Relaxed point defects in In3AlN4 (Cm)

Each is one defect in a periodic cell, named by the atoms that it adds and removes. Nearby atoms may have rearranged, and its site needn't be the most stable one. Unless it was free, the lattice is the bulk crystal's, which may come from another functional.

One interstitial C atom (Al8CIn24N32, net moment 1.8 μB), relaxed in r2SCAN with the lattice free:
65
Lattice="12.5891 0.0304 0.0124 -9.8274 -6.969 -5.3274 -9.7936 6.8758 -5.2677" pbc="T T T"
N -14.468 -0.069 -10.061
N -5.219 -0.198 -9.41
Al -5.109 -1.839 -8.419
Al -11.406 -0.09 -8.378
Al -5.141 1.392 -8.327
In -8.571 -1.817 -8.039
In -2.254 -0.059 -7.972
In -8.564 1.636 -7.997
N -9.744 -3.56 -7.599
N -3.436 -1.792 -7.466
N -9.722 -0.099 -7.468
N -3.457 1.65 -7.459
N -9.714 3.378 -7.472
N -6.564 -1.789 -7.165
N -12.846 -3.545 -7.131
N -12.852 -0.086 -7.115
N -6.575 1.623 -7.088
N -12.9 3.383 -7.137
In -6.385 -3.566 -6.005
In -0.275 -5.268 -5.824
In -0.206 -1.779 -5.799
In -6.516 -0.112 -5.774
In -0.208 1.69 -5.811
In -6.454 3.404 -5.83
In -0.209 5.125 -5.793
In -9.997 -3.633 -5.488
In -3.542 -5.233 -5.297
In -3.521 -1.779 -5.296
In -9.803 -0.094 -5.303
In -3.527 1.674 -5.296
In -9.799 3.369 -5.304
In -9.825 6.811 -5.303
In -3.514 5.178 -5.229
N 1.573 -5.32 -4.809
N -4.655 -3.5 -4.795
N 1.684 -1.813 -4.807
N -4.637 -0.057 -4.785
N 1.666 1.668 -4.813
N -4.61 3.419 -4.775
N 1.66 5.112 -4.785
C -8.03 -4.011 -4.426
N 4.771 -2.727 -4.166
N -1.694 -5.233 -4.119
N -1.665 -1.771 -4.122
N 4.642 0.149 -4.109
N -1.672 1.683 -4.127
N 4.662 3.456 -4.125
N -1.654 5.164 -4.09
Al -1.622 -3.497 -3.104
Al -1.587 -0.037 -3.102
Al 4.74 1.779 -3.121
Al -1.608 3.417 -3.123
Al 4.722 -1.37 -2.938
In 7.443 -3.439 -2.724
In 1.269 -1.777 -2.728
In -5 0.01 -2.705
In 1.267 1.681 -2.737
In 7.571 3.469 -2.683
N 0.102 -0.044 -2.199
N 6.405 -1.64 -2.1
N 6.399 1.754 -2.143
N 3.281 1.666 -1.899
N 3.242 -1.672 -1.782
N -3.024 -0.039 -1.832
In 3.274 0.039 -0.454
